Relaxed point defects in Ba2MgMoO6 (Fm-3m)

Each is one defect in a periodic cell, named by the atoms that it adds and removes. Nearby atoms may have rearranged, and its site needn't be the most stable one. Unless it was free, the lattice is the bulk crystal's, which may come from another functional.

O in place of one Mo atom (Ba12Mg6Mo5O37, charge -6), loosely relaxed in r2SCAN:
60
Lattice="8.0982 4.0491 -4.0491 4.0491 -8.0982 -4.0491 -4.0491 -4.0491 -8.0982" pbc="T T T"
Ba 6.059 -6.057 -14.203
Mg 3.978 -8.104 -12.282
O 6.204 -8.135 -12.255
O 1.882 -8.085 -12.241
O 8.002 -6.175 -12.188
O 4.052 -5.957 -12.163
Mo 4.028 -4.049 -12.17
Mg 7.941 -4.023 -12.163
Mg 0.033 -12.094 -12.068
O 5.949 -4.023 -12.138
O 4.044 -2.118 -12.141
O 4.05 -8.014 -10.409
Ba 2.01 -9.93 -10.168
O -0.157 -8.051 -10.247
O 4.02 -3.977 -10.225
Ba 2.044 -2.017 -10.122
Ba 6.047 -1.992 -10.143
O 4.081 0.008 -10.056
O 7.993 -4.064 -10.011
O 0.13 -4.038 -9.986
Ba 2.183 -6.283 -9.926
Ba 5.839 -6.246 -9.912
O -0.043 -2.084 -8.197
Mg 8.107 -0.194 -8.168
O 1.715 -8.017 -8.115
O 8.2 -5.951 -8.073
O 4.029 -5.826 -8.094
Mo 8.086 -4.084 -8.138
Mo 0.042 -3.977 -8.053
O 6.17 -3.981 -8.06
Mg 4.008 -3.922 -8.072
O 8.074 -2.132 -8.141
O 4.085 -1.902 -8.126
Mo 4.056 0.048 -8.078
O 6.002 0.002 -8.149
O -0.076 -5.896 -8.028
O -1.909 -3.983 -8.025
O 10.007 -3.987 -8.035
O 1.928 -3.903 -8.024
Ba 2.228 -6.245 -6.282
Ba 5.859 -6.241 -6.255
Ba 6.321 2.292 -6.335
O 8.078 -4.006 -6.177
O 4.13 0.01 -6.207
O 0.004 -3.985 -6.14
Ba 6.053 -2.039 -6.06
O 4.014 -3.922 -5.992
O 8.074 -0.146 -5.955
O 4.06 -8.076 -5.866
Ba 1.761 -1.747 -5.84
O -0.369 -1.539 -4.374
O 2.134 -4.253 -4.16
Mo 3.986 -4.018 -4.094
O 6.173 0.019 -4.064
O 4.097 -5.952 -3.998
O 4.074 -2.107 -4.034
Mg 4.17 0.005 -4.02
O 2.273 0.053 -4.031
O 0.467 -2.468 -3.648
Ba 2.089 -1.75 -1.989

O in place of one Mo atom (Ba12Mg6Mo5O37, charge -1, atomic moments summing to 0.8 μB), loosely relaxed in r2SCAN:
60
Lattice="8.0982 4.0491 -4.0491 4.0491 -8.0982 -4.0491 -4.0491 -4.0491 -8.0982" pbc="T T T"
Ba 6.048 -6.058 -14.18
Mg 3.996 -8.14 -12.298
O 8.087 -6.162 -12.156
O 5.955 -4.069 -12.152
Mg 7.946 -4.06 -12.168
O 1.931 -8.105 -12.131
O 6.137 -8.103 -12.106
O 4.029 -6.015 -12.125
Mo 4.047 -4.042 -12.137
O 4.046 -2.146 -12.103
Mg 4.045 -0.021 -12.091
Ba 1.942 -10.201 -10.233
O -0.01 -8.08 -10.182
O 4.04 -4 -10.243
O 8.147 -4.07 -10.077
Ba 2.015 -2.011 -10.096
Ba 6.1 -2.025 -10.131
Ba 5.943 -6.187 -9.958
Ba 2.092 -6.073 -10.035
O 0.056 -4.045 -9.987
O 4.018 -0.007 -10.017
O 3.899 -8.257 -9.943
O 3.656 -8.51 -8.491
O 2.204 -8.262 -8.257
O 0.047 -6.002 -8.087
O 8.146 -5.971 -8.113
O 4.043 -5.9 -8.131
Mo 8.113 -4.07 -8.136
Mo 0.027 -4.044 -8.077
O 1.933 -3.975 -8.059
Mg 4.056 -3.974 -8.089
O 6.208 -3.988 -8.141
O 10.031 -4.045 -8.058
O -0.022 -2.109 -8.091
O 8.139 -2.132 -8.122
O 4.051 -1.91 -8.092
Mg 8.118 -0.152 -8.132
Mo 4.045 0.027 -8.064
O 5.986 0.001 -8.119
O -1.899 -4.086 -8.042
Ba 2.233 -6.178 -6.2
Ba 5.892 -6.208 -6.216
O 8.085 -4.055 -6.195
O 4.098 0.005 -6.173
O 0.024 -4.045 -6.136
Ba 6.087 -2.039 -6.069
Ba 6.159 2.083 -6.076
Ba 2.024 -1.989 -6.018
O 8.084 0.018 -6.016
O 4.04 -8.144 -5.93
O 4.056 -3.974 -5.935
O -0.169 -1.803 -4.221
O 2.161 -0.077 -4.089
O 6.175 -0.005 -4.057
O 4.009 -5.938 -4.009
O 2.098 -3.971 -4.028
Mo 4.046 -4.008 -4.024
O 4.107 -2.098 -4.008
Mg 4.133 0.009 -4.013
Ba 1.932 -1.882 -2.1

O in place of one Mo atom (Ba12Mg6Mo5O37, charge -3, atomic moments summing to 0.9 μB), loosely relaxed in r2SCAN:
60
Lattice="8.0982 4.0491 -4.0491 4.0491 -8.0982 -4.0491 -4.0491 -4.0491 -8.0982" pbc="T T T"
Ba 6.058 -6.061 -14.204
Mg 4.012 -8.127 -12.272
O 6.193 -8.141 -12.257
O 1.885 -8.091 -12.206
O 4.043 -5.952 -12.228
O 7.99 -6.185 -12.13
O 5.959 -4.05 -12.141
Mg 8.006 -4.057 -12.131
Mo 4.035 -4.037 -12.141
O 4.064 -2.118 -12.079
Mg 4.079 0.025 -12.031
O 4.095 -8.143 -10.361
O -0.086 -8.068 -10.221
O 4.04 -4.022 -10.241
Ba 2.011 -2.041 -10.135
Ba 6.083 -1.989 -10.1
Ba 2.135 -9.932 -10.039
Ba 5.873 -6.212 -9.999
O -0.037 -4.075 -10.048
O 8.01 -4.067 -9.992
O 4.1 0.025 -10.015
Ba 2.197 -6.291 -9.898
O -0.031 -2.131 -8.211
O 4.516 -8.561 -8.064
O 1.828 -8.177 -8.078
O -0.062 -5.955 -8.064
O 8.023 -6.021 -8.082
O 4.111 -5.887 -8.086
Mo 8.059 -4.079 -8.112
Mo -0.016 -4.033 -8.103
O 1.902 -3.987 -8.118
Mg 4.04 -3.97 -8.08
O 6.165 -3.946 -8.06
O 8.122 -2.121 -8.098
O 4.077 -1.909 -8.105
Mg 8.152 -0.11 -8.127
Mo 4.048 0.054 -8.087
O 6.015 0.064 -8.082
O 9.991 -4.087 -8.04
O -1.92 -4.024 -8.013
Ba 2.209 -6.242 -6.267
Ba 5.885 -6.159 -6.155
O 8.065 -4.054 -6.177
O 0.017 -3.994 -6.151
O 4.024 -0.015 -6.157
Ba 6.189 2.206 -6.185
Ba 1.967 -1.989 -6.144
Ba 6.068 -2.011 -6.06
O 3.995 -3.956 -5.964
O 8.111 0.062 -6.012
O 4.084 -8.124 -5.858
O 2.093 -4.028 -4.058
O 0.213 -1.892 -4.051
O 6.174 0.03 -4.075
O 4.025 -5.94 -3.994
Mo 4.016 -4.006 -4.046
O 4.057 -2.083 -4.033
O 1.905 -0.216 -4.049
Mg 4.17 -0.035 -4.027
Ba 2.005 -1.98 -1.959

O in place of one Mo atom (Ba12Mg6Mo5O37, charge -5, atomic moments summing to 0.9 μB), loosely relaxed in r2SCAN:
60
Lattice="8.0982 4.0491 -4.0491 4.0491 -8.0982 -4.0491 -4.0491 -4.0491 -8.0982" pbc="T T T"
Mg 8.116 -8.061 -16.114
Ba 6.054 -6.051 -14.205
Mg 3.981 -8.136 -12.279
O 1.889 -8.116 -12.236
O 6.199 -8.14 -12.232
O 7.991 -6.177 -12.169
O 4.049 -5.964 -12.196
Mg 7.952 -4.035 -12.159
Mo 4.04 -4.043 -12.148
O 5.957 -4.03 -12.14
O 4.041 -2.124 -12.097
O 4.049 -8.09 -10.388
Ba 2.007 -9.98 -10.176
O -0.114 -8.058 -10.235
O 4.033 -3.994 -10.229
Ba 2.027 -2.019 -10.114
Ba 6.077 -1.994 -10.131
O 4.077 0.011 -10.051
O 0.12 -4.069 -9.994
O 7.992 -4.063 -9.999
Ba 2.194 -6.284 -9.918
Ba 5.845 -6.271 -9.906
O -0.046 -2.109 -8.201
Mg 8.118 -0.153 -8.16
O 6.004 0.038 -8.156
O 1.737 -8.082 -8.084
O 8.186 -5.953 -8.089
O -0.059 -5.925 -8.053
O 4.033 -5.838 -8.093
Mo 8.082 -4.076 -8.121
Mo 0.032 -4.002 -8.075
O 6.173 -3.985 -8.051
Mg 4.017 -3.939 -8.065
O 8.092 -2.112 -8.115
O 4.082 -1.906 -8.119
Mo 4.056 0.053 -8.087
O -1.909 -4.013 -8.025
O 10.001 -3.998 -8.026
O 1.925 -3.928 -8.042
Ba 5.851 -6.291 -6.257
Ba 2.221 -6.244 -6.251
O 8.073 -4.024 -6.171
O 4.149 0.011 -6.214
Ba 6.235 2.26 -6.217
O 0.017 -3.99 -6.149
Ba 6.07 -2.032 -6.066
O 3.995 -3.929 -5.976
O 8.097 -0.035 -5.979
O 4.038 -8.122 -5.852
Ba 1.91 -1.82 -5.946
O -0.337 -1.179 -4.391
O 2.111 -4.106 -4.097
Mo 4.01 -4.013 -4.078
O 2.286 -0.006 -4.062
O 6.181 0.014 -4.067
O 4.048 -5.942 -4.001
O 4.13 -2.112 -4.024
Mg 4.175 -0.011 -4.016
O 0.279 -2.303 -3.821
Ba 2.026 -1.79 -2.047

O in place of one Mo atom (Ba12Mg6Mo5O37, charge +1, atomic moments summing to 0.8 μB), loosely relaxed in r2SCAN:
60
Lattice="8.0982 4.0491 -4.0491 4.0491 -8.0982 -4.0491 -4.0491 -4.0491 -8.0982" pbc="T T T"
Ba 6.066 -6.086 -14.172
Mg 4.011 -8.095 -12.276
O 1.902 -8.107 -12.193
O 4.027 -5.956 -12.191
Mo 4.043 -4.041 -12.156
O 4.055 -2.102 -12.151
O 6.148 -8.066 -12.119
O 8.087 -6.137 -12.124
O 5.966 -4.055 -12.13
Mg 7.984 -4.047 -12.108
Mg 4.068 -0.015 -12.009
O -0.025 -8.132 -10.251
O 4.142 -8.048 -10.266
O 4.034 -4.021 -10.229
Ba 2.089 -10.086 -10.122
Ba 2.075 -6.106 -10.079
Ba 5.998 -6.085 -10.056
Ba 2.016 -2.004 -10.125
Ba 6.07 -1.996 -10.115
O -0.008 -4.081 -10.04
O 8.074 -4.063 -10.024
O 4.042 0.037 -9.988
O 1.891 -8.186 -8.227
O -0.043 -2.117 -8.153
O -0.017 -5.962 -8.064
O 8.054 -6.012 -8.102
Mo 8.088 -4.067 -8.122
O 10.05 -4.074 -8.145
O -1.952 -4.035 -8.09
Mo -0.005 -4.028 -8.107
O 1.895 -3.983 -8.111
O 6.186 -4.003 -8.115
Mg 4.035 -3.909 -8.126
O 8.123 -2.137 -8.111
O 4.056 -1.876 -8.089
Mg 8.129 -0.131 -8.083
Mo 4.046 0.045 -8.059
O 5.988 0.052 -8.069
O 3.999 -5.9 -7.959
O 4.424 -8.476 -7.733
O 4.142 -8.245 -6.305
O 8.111 -4.059 -6.198
Ba 2.03 -6.107 -6.119
Ba 6.04 -6.081 -6.1
O -0.014 -4 -6.143
Ba 2.004 -2.011 -6.08
Ba 6.072 -2.029 -6.083
O 4.013 0.017 -6.129
Ba 6.083 2.042 -6.091
O 4.021 -4.065 -6.033
O 8.107 0.02 -5.995
O 4.039 -6.012 -4.1
O 2.106 -4.067 -4.081
Mo 4.039 -4.073 -4.064
O 4.047 -2.136 -4.073
O 6.173 0.014 -4.056
O 0.139 -1.813 -3.957
Mg 4.175 -0.029 -4.024
O 1.811 -0.105 -3.919
Ba 2.088 -2.089 -1.959

Ba in place of one O atom (Ba13Mg6Mo6O35, charge +4), loosely relaxed in r2SCAN:
60
Lattice="8.0982 4.0491 -4.0491 4.0491 -8.0982 -4.0491 -4.0491 -4.0491 -8.0982" pbc="T T T"
Ba 6.019 -6.039 -14.12
Mg 4.079 -8.103 -12.163
O 6.179 -8.121 -12.212
O 8.057 -6.164 -12.176
O 5.957 -3.895 -12.168
O 3.997 -2.026 -12.152
O 1.975 -8.13 -12.142
O 4.085 -5.946 -12.144
Mo 4.044 -4.043 -12.141
Mg 8.058 -4.022 -12.129
O 0.003 -8.132 -10.252
Ba 2.08 -6.147 -10.185
O 4.049 -4.056 -10.219
Ba 2.106 -1.951 -10.191
Ba 6.079 -6.106 -10.146
O 4.122 0.016 -10.147
Ba 2.03 -9.983 -9.965
O 4.087 -8.102 -9.992
O 8.008 -4.063 -10.005
O -0.023 -4.04 -9.91
Ba 6.023 -2.272 -9.8
Ba -2.248 -4.48 -8.153
Mo 4.077 -8.094 -8.072
O 4.054 -6.197 -8.068
O 8.054 -5.999 -8.076
O 0.025 -5.857 -8.111
Mg 4.145 -4.091 -8.068
Mo 8.004 -4.092 -8.064
Mo 0.476 -3.984 -8.099
O 2.206 -4.005 -8.074
O 9.842 -4.034 -8.106
Mg 11.59 -3.825 -8.062
O -0.011 -2.192 -8.09
O 8.007 -2.143 -8.082
O 4.043 -1.914 -8.09
Mg 8.036 -0.057 -8.137
Mo 4.056 0.021 -8.096
O 5.959 0.011 -8.148
O 2.137 -8.088 -8.041
O 6.093 -4.108 -8.043
O -0.071 -4.057 -6.297
Ba 6.087 -5.98 -6.188
O 8.051 -4.069 -6.153
O 4.05 0.021 -6.194
O 4.101 -8.102 -6.062
Ba 1.991 -6.134 -6.051
Ba 6.062 2.014 -6.079
O 4.09 -4.083 -5.981
Ba 6.084 -1.981 -6.035
Ba 2.116 -1.932 -6.02
O 8.065 0.001 -5.977
O 4.198 -6.059 -4.071
O 2.15 -4.177 -4.14
Mo 4.134 -4.104 -4.099
O 4.084 -2.165 -4.068
O -0.004 -1.946 -4.054
O 1.946 -0.035 -3.981
Mg 4.069 0.011 -4.031
O 6.171 0.025 -4.014
Ba 2.023 -2.354 -2.393

Ba in place of one O atom (Ba13Mg6Mo6O35, charge +3, atomic moments summing to 0.9 μB), loosely relaxed in r2SCAN:
60
Lattice="8.0982 4.0491 -4.0491 4.0491 -8.0982 -4.0491 -4.0491 -4.0491 -8.0982" pbc="T T T"
Ba 6.019 -6.044 -14.118
Mg 4.067 -8.138 -12.157
O 6.176 -8.118 -12.209
O 8.061 -6.163 -12.168
O 5.958 -3.951 -12.172
O 1.966 -8.121 -12.142
O 4.069 -5.955 -12.146
Mo 4.047 -4.043 -12.141
Mg 8.059 -4.002 -12.135
O 4.028 -2.036 -12.147
O 0 -8.142 -10.256
Ba 2.046 -6.136 -10.179
Ba 6.075 -6.111 -10.156
O 4.06 -4.059 -10.221
Ba 2.071 -1.971 -10.172
O 4.118 0.016 -10.137
Ba 2.049 -9.985 -9.966
O 4.081 -8.087 -9.985
O 8.014 -4.065 -10.008
O -0.067 -4.042 -9.954
Ba 6.038 -2.241 -9.845
Ba -2.185 -4.422 -8.157
Mg 8.037 -0.046 -8.169
Mo 4.078 -8.084 -8.065
O 4.065 -6.188 -8.063
O 8.058 -5.992 -8.091
O -0.026 -5.91 -8.111
Mg 4.169 -4.09 -8.071
O 6.105 -4.094 -8.057
Mo 8.014 -4.084 -8.071
Mo 0.535 -4.002 -8.093
O 2.258 -4.018 -8.083
O 9.857 -4.038 -8.106
Mg 11.614 -3.861 -8.053
O -0.062 -2.16 -8.085
O 8.013 -2.14 -8.084
O 4.055 -1.912 -8.092
Mo 4.056 0.019 -8.092
O 5.957 0.015 -8.127
O 2.137 -8.087 -8.038
Ba 6.114 -5.971 -6.187
O 8.055 -4.055 -6.16
O -0.116 -4.049 -6.249
O 4.039 0.017 -6.188
O 4.104 -8.099 -6.058
Ba 1.967 -6.123 -6.058
Ba 6.066 2.011 -6.08
O 4.097 -4.087 -5.985
Ba 6.081 -1.975 -6.031
Ba 2.074 -1.945 -6.033
O 8.067 -0.001 -5.982
O 4.188 -6.069 -4.072
O 2.148 -4.171 -4.133
Mo 4.127 -4.108 -4.103
O 4.075 -2.17 -4.077
O -0.002 -1.937 -4.038
O 1.942 -0.033 -3.995
Mg 4.059 0.006 -3.998
O 6.17 0.03 -4.019
Ba 2.03 -2.343 -2.365

Mg in place of one O atom (Ba12Mg7Mo6O35, charge +2, atomic moments summing to 1.6 μB), loosely relaxed in r2SCAN:
60
Lattice="8.0982 4.0491 -4.0491 4.0491 -8.0982 -4.0491 -4.0491 -4.0491 -8.0982" pbc="T T T"
Ba 6.06 -6.012 -14.157
O 1.924 -8.105 -12.185
O 6.155 -8.072 -12.154
Mg 4.031 -8.048 -12.158
O 8.101 -6.127 -12.123
O 4.029 -5.975 -12.144
Mo 4.056 -4.037 -12.128
O 6.104 -4.005 -12.132
O 4.356 -1.89 -12.124
O -0.028 -8.097 -10.294
Ba 1.991 -6.073 -10.177
O 4.075 -3.962 -10.21
Ba 1.998 -10.069 -10.063
O 4.017 -8.067 -10.061
Ba 6.064 -6.014 -10.133
Ba 2.097 -1.96 -10.15
O -0.191 -4.046 -9.962
O 8.093 -4.028 -9.956
O 4.107 0.04 -9.997
Ba 6.004 -2.026 -9.575
Mo 4.014 -8.031 -8.153
Mg 0.05 -8.114 -8.082
O 2.111 -8.102 -8.101
Mg -1.842 -6.163 -8.093
O 4.026 -6.141 -8.14
O 0.032 -6.036 -8.119
O 8.094 -5.968 -8.055
O 1.965 -4.13 -8.112
Mg 4.053 -4.06 -8.07
O 10.032 -4.046 -8.066
Mg 11.994 -3.998 -8.097
Mo 0.139 -3.948 -8.113
O -0.127 -2.112 -8.105
Mg 8.061 0.007 -8.094
O 6.156 -4.06 -8.021
Mo 8.116 -4.073 -8.043
O 8.092 -2.103 -8.023
O 4 -1.909 -8.026
O 5.966 0.027 -8.01
Mo 4.007 0.083 -8.049
O -0.215 -4.053 -6.267
O 4.092 -8.074 -6.205
O 4.024 0.064 -6.152
Ba 1.974 -6.096 -6.061
Ba 6.041 -6.041 -6.148
O 8.113 -4.049 -6.136
Ba 2.055 -1.961 -6.118
Ba 6.111 2.043 -6.053
O 4.03 -4.079 -6.007
Ba 6.072 -1.975 -5.98
O 8.125 0.093 -5.941
O 4.113 -6.031 -4.079
O 2.091 -4.087 -4.146
Mo 4.087 -4.096 -4.106
O 4.047 -2.123 -4.122
O -0.02 -1.923 -4.136
O 1.918 0.03 -4.131
Mg 4.051 0.05 -4.081
O 6.121 0.089 -4
Ba 1.975 -2.04 -2.562

Mg in place of one O atom (Ba12Mg7Mo6O35, charge +4), loosely relaxed in r2SCAN:
60
Lattice="8.0982 4.0491 -4.0491 4.0491 -8.0982 -4.0491 -4.0491 -4.0491 -8.0982" pbc="T T T"
Ba 6.083 -6.031 -14.183
O 1.93 -8.093 -12.166
Mg 4.04 -8.086 -12.161
O 6.165 -8.064 -12.153
Mg 6.134 -2.33 -12.154
O 8.12 -6.143 -12.127
O 3.992 -5.957 -12.131
O 6.019 -4.158 -12.129
Mo 3.975 -4.14 -12.122
Mg 8.151 -4.133 -12.116
O 4.316 -1.949 -12.132
O -0.035 -8.073 -10.26
Ba 1.963 -6.141 -10.157
O 4.059 -3.986 -10.238
Ba 2.128 -1.905 -10.157
Ba 2.011 -10.063 -10.06
O 4.017 -8.051 -10.057
Ba 6.091 -6.026 -10.096
O 8.078 -3.997 -9.982
O 4.124 0.038 -10.015
O -0.195 -4.054 -9.927
Ba 6.032 -1.985 -9.599
O 2.095 -8.044 -8.095
Mo 4.015 -8.017 -8.147
O 4.008 -6.127 -8.137
O 8.115 -5.957 -8.065
O -0.173 -5.906 -8.126
Mo 8.113 -4.055 -8.056
Mo 0.243 -3.965 -8.119
O 2.002 -4.042 -8.118
Mg 4.102 -4.045 -8.07
O 10.024 -4.041 -8.092
Mg 11.977 -4.008 -8.106
O -0.085 -2.159 -8.114
Mg 8.075 0.017 -8.051
Mo 4.025 0.078 -8.054
O 6.164 -4.049 -8.034
O 8.115 -2.093 -8.036
O 4.005 -1.907 -8.038
O 5.983 0.028 -8.023
O -0.214 -4.065 -6.324
O 4.107 -8.061 -6.197
O 4.047 0.058 -6.158
Ba 6.056 -6.014 -6.148
O 8.119 -4.042 -6.143
Ba 2.077 -1.93 -6.075
Ba 6.112 2.066 -6.081
Ba 2.01 -6.107 -6.019
O 4.034 -4.064 -5.99
Ba 6.036 -2.025 -6.045
O 8.106 0.075 -5.906
O 4.118 -6.011 -4.063
O 2.107 -4.063 -4.13
Mo 4.078 -4.084 -4.089
O 4.086 -2.093 -4.1
O -0.035 -1.897 -4.122
O 1.918 0.058 -4.121
Mg 4.042 0.075 -4.098
O 6.181 0.119 -4.003
Ba 1.995 -1.989 -2.566

Mg in place of one O atom (Ba12Mg7Mo6O35, charge +3, atomic moments summing to 0.7 μB), relaxed in r2SCAN:
60
Lattice="8.0982 4.0491 -4.0491 4.0491 -8.0982 -4.0491 -4.0491 -4.0491 -8.0982" pbc="T T T"
Ba 6.078 -6.022 -14.186
O 1.934 -8.08 -12.176
Mg 4.036 -8.071 -12.152
O 6.156 -8.061 -12.141
O 8.086 -6.127 -12.126
O 4.063 -5.91 -12.137
Mo 4.029 -4.068 -12.127
Mg 8.144 -4.076 -12.127
O 6.034 -3.996 -12.129
O 4.322 -1.962 -12.125
O -0.033 -8.099 -10.286
O 4.06 -3.985 -10.221
Ba 2.005 -10.073 -10.065
O 4.012 -8.047 -10.064
Ba 1.953 -6.095 -10.137
Ba 6.082 -6.018 -10.097
Ba 2.091 -1.943 -10.119
O -0.163 -4.047 -9.977
O 8.081 -4.029 -9.959
O 4.105 0.031 -10.001
Ba 6.002 -2.028 -9.588
Mo 4.015 -8.032 -8.154
O 2.111 -8.097 -8.104
Mg -1.864 -6.149 -8.099
O 0.009 -6.052 -8.121
O 4.019 -6.146 -8.133
O 1.952 -4.131 -8.109
Mg 4.047 -4.066 -8.064
Mo 0.129 -3.957 -8.115
O 10.026 -4.048 -8.071
Mg 11.992 -4.014 -8.108
O -0.124 -2.124 -8.107
Mg 8.066 0.011 -8.093
O 8.112 -5.966 -8.049
O 6.158 -4.061 -8.019
Mo 8.115 -4.063 -8.044
O 8.102 -2.101 -8.034
O 3.994 -1.908 -8.024
O 5.965 0.033 -8.02
Mo 4.013 0.084 -8.05
O -0.216 -4.07 -6.272
O 4.099 -8.085 -6.202
O 4.04 0.064 -6.15
Ba 1.977 -6.095 -6.06
Ba 6.05 -6.039 -6.148
O 8.117 -4.035 -6.13
Ba 2.05 -1.97 -6.101
Ba 6.107 2.067 -6.085
O 4.037 -4.075 -6.001
Ba 6.051 -2.006 -6.025
O 8.114 0.08 -5.93
O 4.122 -6.021 -4.075
O 2.108 -4.081 -4.142
Mo 4.087 -4.096 -4.102
O 4.08 -2.103 -4.116
O -0.021 -1.919 -4.135
O 1.917 0.039 -4.133
Mg 4.041 0.062 -4.083
O 6.21 0.142 -4.015
Ba 1.994 -2.032 -2.569

Mg in place of one Mo atom (Ba12Mg7Mo5O36, charge -4), loosely relaxed in r2SCAN:
60
Lattice="8.0982 4.0491 -4.0491 4.0491 -8.0982 -4.0491 -4.0491 -4.0491 -8.0982" pbc="T T T"
Ba 6.079 -6.058 -14.173
O 1.921 -8.109 -12.179
Mg 4.028 -8.12 -12.154
O 6.174 -8.132 -12.207
O 8.053 -6.195 -12.162
O 4.045 -5.975 -12.172
Mg 8.077 -4.043 -12.152
Mg 0.021 -12.129 -12.136
Mo 4.051 -4.05 -12.146
O 5.975 -4.059 -12.136
O 4.053 -2.125 -12.118
O -0.048 -8.088 -10.219
O 4.051 -8.099 -10.191
O 4.044 -4.024 -10.221
Ba 2.019 -2.04 -10.119
Ba 6.078 -2.023 -10.137
Ba 2.14 -10.015 -10.022
Ba 2.115 -6.188 -10.007
Ba 5.966 -6.194 -10.001
O 0.046 -4.06 -10.023
O 8.054 -4.034 -10
O 4.065 -0.015 -10.042
O 1.946 -8.105 -8.092
Mg 4.052 -8.102 -8.095
O -0.048 -5.977 -8.106
O 4.05 -6.005 -8.097
O 8.143 -5.955 -8.079
Mo 0.001 -4.054 -8.099
Mo 8.097 -4.053 -8.098
O -1.921 -4.039 -8.065
O 1.921 -4.015 -8.086
Mg 4.028 -4.042 -8.076
O 6.174 -3.99 -8.066
O -0.019 -2.132 -8.145
O 8.114 -2.105 -8.084
O 4.034 -1.947 -8.111
O 5.973 -0.06 -8.128
Mo 4.049 0.001 -8.094
O 10.021 -4.018 -8.036
Ba 2.14 -6.175 -6.182
Ba 5.957 -6.179 -6.174
O 0.016 -4.096 -6.178
O 4.093 -0.019 -6.192
Ba 6.183 2.142 -6.19
O 8.083 -4.036 -6.15
Ba 6.069 -2.029 -6.059
O 4.047 -8.098 -6.001
O 4.031 -4.003 -5.965
Ba 1.907 -1.925 -5.967
O 8.103 -0.029 -5.973
Mg 0.021 -4.059 -4.068
O 2.129 -4.084 -4.06
O 2.104 0.001 -4.05
O 6.175 0.007 -4.056
O 4.066 -5.969 -4.002
Mo 4.049 -4.048 -4.044
O -0.001 -2.095 -4.048
O 4.095 -2.124 -4.038
Mg 4.072 -0.009 -4.04
Ba 1.93 -1.918 -2.133

Mo in place of one O atom (Ba12Mg6Mo7O35, charge +2), loosely relaxed in r2SCAN:
60
Lattice="8.0982 4.0491 -4.0491 4.0491 -8.0982 -4.0491 -4.0491 -4.0491 -8.0982" pbc="T T T"
Ba 6.111 -6.047 -14.216
O 6.28 -8.044 -12.325
O 1.888 -8.072 -12.178
Mg 4.062 -8.061 -12.177
O 8.176 -6.19 -12.205
O 4.033 -5.962 -12.184
Mo 4.137 -4.1 -12.178
O 6.006 -4.179 -12.069
Mg 8.047 -4.022 -12.131
O 4.577 -1.93 -12.122
O -0.079 -8.059 -10.263
O 3.97 -4.097 -10.22
O 0.009 -3.993 -10.18
O 4.575 -0.04 -10.23
Ba 2.003 -9.935 -10.136
O 4.053 -8.036 -10.08
Ba 6.088 -6.146 -10.11
Ba 1.976 -6.047 -10.139
Ba 2.138 -2.023 -10.138
O 8.104 -4.115 -9.957
Ba 5.918 -2.58 -9.571
Mo -0.043 -3.828 -8.333
O 0.008 -1.98 -8.167
Mo 4.009 -8.062 -8.14
O 2.061 -8.019 -8.141
O 4.01 -6.158 -8.126
O -0.331 -5.969 -8.085
O 8.168 -6.04 -8.087
O 3.967 -1.941 -8.06
Mo 4.135 0.018 -8.058
Mg 8.046 -0.03 -8.139
Mg 3.855 -4.151 -8.01
Mo 8.171 -4.166 -7.995
O 1.87 -4.145 -8.016
O 10.08 -4.126 -8.035
O 8.104 -2.203 -8.044
O 6.004 -0.092 -7.982
O 6.212 -4.258 -7.904
Mo -1.81 -4.84 -7.325
O 3.997 -8.063 -6.209
O -0.334 -4.077 -6.194
O 4.032 0.025 -6.196
Ba 1.851 -6.051 -6.11
Ba 5.956 -6.061 -6.1
O 8.166 -4.074 -6.12
Ba 1.975 -2.022 -6.114
Ba 6.111 2.056 -6.113
O 4.01 -4.035 -6.002
Ba 6.089 -2.049 -6.014
O 8.177 0.046 -5.971
Mg 3.893 -7.975 -4.183
O 3.997 -5.952 -4.099
O 2.06 -4.019 -4.142
Mo 4.008 -4.021 -4.098
O 4.053 -2.08 -4.126
O -0.079 -1.898 -4.101
O 1.889 0.017 -4.089
Mg 4.062 0.017 -4.099
O 6.282 0.164 -4.116
Ba 2.004 -2.024 -2.229

Mo in place of one O atom (Ba12Mg6Mo7O35, charge +4), loosely relaxed in r2SCAN:
60
Lattice="8.0982 4.0491 -4.0491 4.0491 -8.0982 -4.0491 -4.0491 -4.0491 -8.0982" pbc="T T T"
Ba 6.084 -6.036 -14.213
O 6.29 -8.064 -12.296
O 1.889 -8.094 -12.172
Mg 4.085 -7.996 -12.173
O 8.165 -6.244 -12.218
O 4.026 -5.965 -12.165
Mo 4.117 -4.084 -12.179
O 4.469 -2.02 -12.17
O 5.984 -4.204 -12.071
Mg 8.027 -4.081 -12.13
O 4.815 -0.051 -10.54
O -0.09 -8.062 -10.265
Ba 2.022 -6.079 -10.191
O 3.958 -4.082 -10.199
Ba 2.244 -1.947 -10.223
Ba 1.99 -9.87 -10.076
O 4.066 -8.053 -10.075
Ba 6.042 -6.101 -10.075
O 0.077 -3.996 -10.084
O 8.099 -4.139 -9.954
Ba 5.943 -2.578 -9.587
Mo 0.172 -3.682 -8.304
O 0.021 -1.933 -8.175
Mo 4.006 -8.054 -8.14
O 2.047 -8.005 -8.138
O 4.004 -6.162 -8.123
O 8.091 -2.196 -8.068
O 3.959 -1.913 -8.059
Mg 8.025 -0.036 -8.143
O -0.557 -6.015 -8.044
O 8.163 -6.033 -8.035
O 1.888 -4.212 -7.98
Mg 3.929 -4.155 -8.008
Mo 8.157 -4.161 -7.991
O 10.072 -4.104 -8.041
O 5.948 -0.104 -8.048
O 6.201 -4.235 -7.898
Mo 4.101 0.004 -7.876
Mo -1.861 -4.838 -7.441
O -0.338 -3.98 -6.347
O 3.985 -8.073 -6.228
Ba 1.875 -6.1 -6.058
Ba 5.953 -6.056 -6.115
O 8.178 -4.068 -6.12
O 4.023 0.032 -6.094
Ba 6.131 2.062 -6.084
O 3.999 -4.024 -6.001
Ba 6.117 -2.077 -5.993
Ba 2.016 -1.989 -5.991
O 8.131 0.012 -5.973
Mg 3.858 -7.964 -4.283
O 2.05 -4.038 -4.153
O 4.001 -5.958 -4.109
Mo 4.015 -4.038 -4.098
O 4.049 -2.087 -4.096
O -0.098 -1.902 -4.117
O 1.889 0.016 -4.055
O 6.251 0.134 -4.087
Mg 4.087 0.017 -4.027
Ba 1.951 -2.084 -2.288
